Crystal record: Sn2OFI (Cmme)

This crystal was derived from Sn2OFBr (Cmme; itself a constructed crystal) by replacing Br by I.

How was it computed?
Our DFT code relaxed the cell in r2SCAN, with our DFT code's soft PAW datasets, plane waves to 500 eV, Gaussian smearing of 0.02 eV. That geometry also served for the hybrid HSE06 (VASP). A copy was also relaxed with PBEsol (our DFT code).

Computing times, on virtual CPUs of a shared AMD EPYC server
Method | k-points | One run
r2SCAN (our DFT code) | 5×5×5 | 57 s on 1 CPU
PBEsol (our DFT code) | 5×5×5 | 36 s on 1 CPU
r2SCAN (our DFT code, second run) | 5×5×5 | 50 s on 1 CPU
revM11 (VASP) | 3×3×3 | not given
HSE06 (VASP) | 3×3×3 | not given
One run is the wall time to compute the 10-atom cell from scratch, at fixed geometry with those k-points, plus any analysis of its bands, orbitals and charges, which differs between methods.

Spin-orbit coupling is left out of the properties listed below, though the crystal holds I. The formation energy's elemental references include the I2 molecule.

What does the calculation predict?
Property | r2SCAN | HSE06 | PBEsol
Band gap (eV) | 1.81 | 2.25 | 1.25
Formation energy (eV/atom) | −1.442 | n/a | −1.428
Volume per atom (Å³) | 22.38 | n/a | 21.44
Mean static permittivity | n/a | n/a | 66.3
Bulk modulus (GPa) | n/a | n/a | 41
Harmonic-mean electron mass (m_e) | 0.357 | n/a | 0.265

In r2SCAN the gap is indirect; the valence edge is mainly Sn s and I p; the conduction edge is mainly Sn p. revM11 typically makes a semiconductor's gap 4.3 eV too wide. The hybrid revM11 in the program VASP disagrees on the band gap, giving 7.01 eV.

What is known of its stability?
At 0 K, r2SCAN finds it unstable, with imaginary vibration at the zone centre (down to 41i cm⁻¹), though PBEsol finds no imaginary vibration at the zone centre.

Where are the atoms?
The crystal is orthorhombic (Cmme). Its primitive cell in extended XYZ format, in Å:
10
Lattice="-6.676 0 2.8852 6.676 0 2.8852 0 5.809 0" pbc="T T T"
O 0 0 4.328
O 0 0 1.443
F 0 2.904 4.328
F 0 2.904 1.443
I 3.338 4.408 2.885
I -3.338 1.401 2.885
Sn 1.217 1.251 2.885
Sn -1.217 4.558 2.885
Sn 5.459 1.251 2.885
Sn -5.459 4.558 2.885